Relaxed point defects in Ti2AlC (P63/mmc)

Each is one defect in a periodic cell, named by the atoms that it adds and removes. Nearby atoms may have rearranged, and its site needn't be the most stable one. Unless it was free, the lattice is the bulk crystal's, which may come from another functional.

One Ti vacancy (Al24C24Ti47), relaxed in r2SCAN:
95
Lattice="-9.1654 -5.2917 0 9.1654 -5.2917 0 0 0 13.7172" pbc="T T T"
C -1.529 -7.936 0.004
C 1.529 -7.936 0.004
C -6.112 -5.291 0.004
C -3.057 -5.292 0.001
C 0 -5.293 0.004
C 3.057 -5.292 0.001
C 6.112 -5.291 0.004
C -4.582 -2.645 0.001
C -1.527 -2.647 0.001
C 1.527 -2.647 0.001
C 4.582 -2.645 0.001
C 0 -0.002 0.004
Ti -4.584 -4.409 1.148
Ti -1.528 -4.411 1.148
Ti 1.528 -4.411 1.148
Ti 4.584 -4.409 1.148
Ti -3.054 -1.763 1.148
Ti 3.054 -1.763 1.148
Ti -1.527 -9.701 1.15
Ti 1.527 -9.701 1.15
Ti -3.057 -7.055 1.152
Ti 0 -7.057 1.15
Ti 3.057 -7.055 1.152
Ti 0 -1.766 1.152
Al 0 -8.819 3.427
Al -7.636 -6.171 3.429
Al -4.605 -6.161 3.42
Al -1.525 -6.173 3.429
Al 1.525 -6.173 3.429
Al 4.605 -6.161 3.42
Al 7.636 -6.171 3.429
Al 0 -3.553 3.42
Al -6.111 -3.531 3.429
Al -3.055 -3.528 3.435
Al 3.055 -3.528 3.435
Al 6.111 -3.531 3.429
Ti -1.489 -9.679 5.744
Ti 1.489 -9.679 5.744
Ti 0 -7.1 5.744
Ti -3.099 -7.03 5.684
Ti 3.099 -7.03 5.684
Ti -4.585 -4.406 5.714
Ti -1.53 -4.414 5.714
Ti 1.53 -4.414 5.714
Ti 4.585 -4.406 5.714
Ti -3.05 -1.764 5.714
Ti 0 -1.814 5.684
Ti 3.05 -1.764 5.714
C -1.591 -7.901 6.785
C 1.591 -7.901 6.785
C 0 -0.074 6.785
C -4.587 -7.933 6.862
C 4.587 -7.933 6.862
C -6.141 -5.274 6.871
C -3.061 -5.291 6.862
C 0 -5.327 6.871
C 3.061 -5.291 6.862
C 6.141 -5.274 6.871
C -1.525 -2.652 6.862
C 1.525 -2.652 6.862
Ti -3.043 -8.794 7.994
Ti 3.043 -8.794 7.994
Ti -4.594 -6.167 8.007
Ti -1.543 -6.197 7.994
Ti 1.543 -6.197 7.994
Ti 4.594 -6.167 8.007
Ti -3.055 -3.528 8.014
Ti 0 -3.541 8.007
Ti 3.055 -3.528 8.014
Ti -1.499 -0.884 7.994
Ti 1.499 -0.884 7.994
Al -6.111 -7.053 10.285
Al -3.05 -7.059 10.288
Al 0 -7.052 10.302
Al 3.05 -7.059 10.288
Al 6.111 -7.053 10.285
Al -7.635 -4.412 10.302
Al -4.586 -4.41 10.285
Al -1.526 -4.412 10.285
Al 1.526 -4.412 10.285
Al 4.586 -4.41 10.285
Al 7.635 -4.412 10.302
Al 0 -1.757 10.288
Ti 0 -8.819 12.572
Ti -4.584 -6.173 12.566
Ti -1.528 -6.174 12.574
Ti 1.528 -6.174 12.574
Ti 4.584 -6.173 12.566
Ti -6.111 -3.527 12.574
Ti -3.055 -3.528 12.57
Ti 0 -3.529 12.566
Ti 3.055 -3.528 12.57
Ti 6.111 -3.527 12.574
Ti -1.527 -0.882 12.574
Ti 1.527 -0.882 12.574
